Relaxed crystal structures

Tl2Cu2SnTe4 (Fmm2), relaxed in r2SCANh:
{"group": "Fmm2", "cell": {"a": 11.891, "b": 12.3, "c": 7.186}, "sites": [["Tl", "8b", 0.25, 0.25, 0], ["Cu", "8d", 0.1121, 0, 0.087], ["Sn", "4a", 0, 0, 0.5069], ["Te", "8c", 0, 0.167, 0.2433], ["Te", "8d", 0.1825, 0, 0.7466]]}

Cu3NbTe4 (I-42m), relaxed in r2SCAN+rVV10:
{"group": "I-42m", "cell": {"a": 5.987, "c": 11.862}, "sites": [["Cu", "2a", 0, 0, 0], ["Cu", "4d", 0, 0.5, 0.25], ["Nb", "2b", 0, 0, 0.5], ["Te", "8i", 0.2447, 0.2447, 0.1286]]}
